Relaxed surfaces of Cd4ZnBe3S8 (P-4)

Miller indices refer to the conventional cell with roughly a = 5.5 Å, c = 10.4 Å. A slab's termination, or an adsorbate's site, needn't be the most stable one. Unless it was free, the lattice is the bulk crystal's, which may come from another functional.

A (102) slab (9 Be, 12 Cd, 24 S and 3 Zn atoms), relaxed in r2SCAN+rVV10 with the first 16 atoms held:
48
Lattice="5.4943 0 0 0 15.1243 0 0 0 24.2347" pbc="T T F"
S 3.853 1.234 10.965
S 4.203 5.317 11.015
Cd 0 14.43 11.044
Cd 0 3.149 11.11
S 4.462 8.845 11.148
Be 0 10.711 11.11
Be 0 6.989 11.173
S 4.113 12.322 11.312
S 1.382 10.822 12.73
Be 2.747 12.436 12.934
Zn 2.747 1.153 12.998
S 1.032 6.861 13.025
Cd 2.747 8.715 12.998
S 1.641 14.243 12.966
Cd 2.747 4.996 13.063
S 1.291 2.932 13.27
S 3.897 5.234 7.071
S 4.135 9.414 7.106
S 4.44 12.807 7.248
S 3.99 1.066 7.428
Cd 5.164 3.213 7.66
Cd 5.159 7.256 7.683
Be 5.155 11.007 7.814
Be 5.186 14.604 7.819
S 1.373 14.793 8.968
Be 2.75 1.293 9.103
Zn 2.817 5.151 9.113
Cd 2.783 12.713 9.134
S 1.663 3.119 9.168
Cd 2.785 9.006 9.212
S 1.056 10.863 9.293
S 1.346 6.932 9.493
S 3.904 12.35 14.709
S 4.252 1.3 14.799
S 4.455 4.856 14.947
Be 5.477 6.729 14.932
Cd 0.042 10.415 14.9
Be 0.036 3.005 15.019
Cd 0.059 14.251 14.978
S 4.08 8.351 15.096
Be 2.401 8.517 16.253
Cd 2.436 4.827 16.393
Zn 2.405 12.222 16.394
Cd 2.429 0.971 16.459
S 1.215 6.935 16.603
S 0.989 2.919 16.871
S 1.557 10.225 16.907
S 1.323 14.02 17.158

A (102) slab (9 Be, 12 Cd, 24 S and 3 Zn atoms), relaxed in r2SCAN+rVV10 with the first 16 atoms held:
48
Lattice="5.4943 0 0 0 15.1243 0 0 0 24.287" pbc="T T F"
S 1.382 14.814 10.965
Be 2.747 1.304 11.169
S 1.641 3.111 11.201
Zn 2.747 5.144 11.233
Cd 2.747 12.707 11.233
Cd 2.747 8.987 11.298
S 1.032 10.853 11.26
S 1.291 6.924 11.505
S 3.853 1.234 12.975
S 4.203 5.317 13.025
Cd 0 3.149 13.12
Be 0 10.711 13.12
Cd 0 14.43 13.055
Be 0 6.989 13.183
S 4.462 8.845 13.158
S 4.113 12.322 13.322
S 1.447 3.721 7.134
S 1.57 7.077 7.259
S 0.939 14.792 7.402
S 1.121 10.844 7.589
Cd 2.426 1.582 7.798
Be 2.416 5.342 7.825
Zn 2.414 9.048 7.894
Cd 2.426 12.9 7.898
Cd 0.031 3.326 9.2
S 3.896 5.266 9.223
Cd 0.06 7.174 9.267
S 4.196 9.294 9.264
Be 0.003 10.971 9.343
Be 0.026 14.696 9.275
S 4.449 12.832 9.353
S 4.154 1.209 9.541
S 1.415 10.805 14.748
S 1.084 6.835 14.992
Be 2.767 12.439 15.029
S 1.642 14.255 14.995
Zn 2.791 1.149 15.086
Cd 2.791 8.698 15.104
S 1.312 2.936 15.241
Cd 2.792 4.97 15.152
Be 5.203 3.085 16.476
Be 5.174 6.667 16.471
Cd 5.165 10.433 16.492
Cd 5.144 14.34 16.51
S 4.142 1.426 16.94
S 3.706 12.381 16.894
S 4.434 4.873 17.051
S 4.189 8.281 17.18

A (110) slab (9 Be, 12 Cd, 24 S and 3 Zn atoms), relaxed in r2SCAN+rVV10 with the first 16 atoms held:
48
Lattice="7.7701 0 0 0 10.392 0 0 0 24.5754" pbc="T T F"
S 1.707 3.942 11.075
S 5.697 8.971 11.075
Cd 0 0 11.322
Zn 3.885 0 11.322
Be 0 5.196 11.322
Cd 3.885 5.196 11.322
S 6.063 3.942 11.569
S 2.074 8.971 11.569
S 0.247 6.45 13.029
S 4.132 1.421 13.134
Cd 1.943 2.688 13.265
Be 5.828 2.685 13.265
Be 1.943 7.707 13.265
Cd 5.828 7.704 13.265
S 7.523 1.421 13.396
S 3.638 6.45 13.5
S 5.583 3.926 7.124
S 1.873 8.906 7.072
S 2.23 3.847 7.575
S 6.016 8.808 7.551
Cd 7.768 4.88 7.731
Zn 0.109 10.026 7.84
Cd 3.915 10.044 7.79
Be 3.977 4.872 7.883
S 0.235 1.433 9.211
S 4.125 6.469 9.155
Be 1.961 2.708 9.317
Cd 5.814 2.713 9.339
Cd 1.929 7.737 9.321
Be 5.86 7.722 9.329
S 3.649 1.432 9.518
S 7.541 6.472 9.653
S 5.609 3.955 14.925
S 1.817 9.015 14.922
Be 3.919 5.2 15.245
Cd 3.861 0.043 15.275
Zn 0.028 0.053 15.303
Cd 7.758 5.214 15.254
S 2.181 3.945 15.468
S 5.948 9.01 15.463
Be 2.05 2.341 16.737
Be 5.891 7.386 16.7
Cd 5.832 2.353 16.844
Cd 1.982 7.372 16.812
S 4.193 6.299 17.011
S 0.308 1.378 17.18
S 3.66 1.347 17.429
S 7.536 6.483 17.431
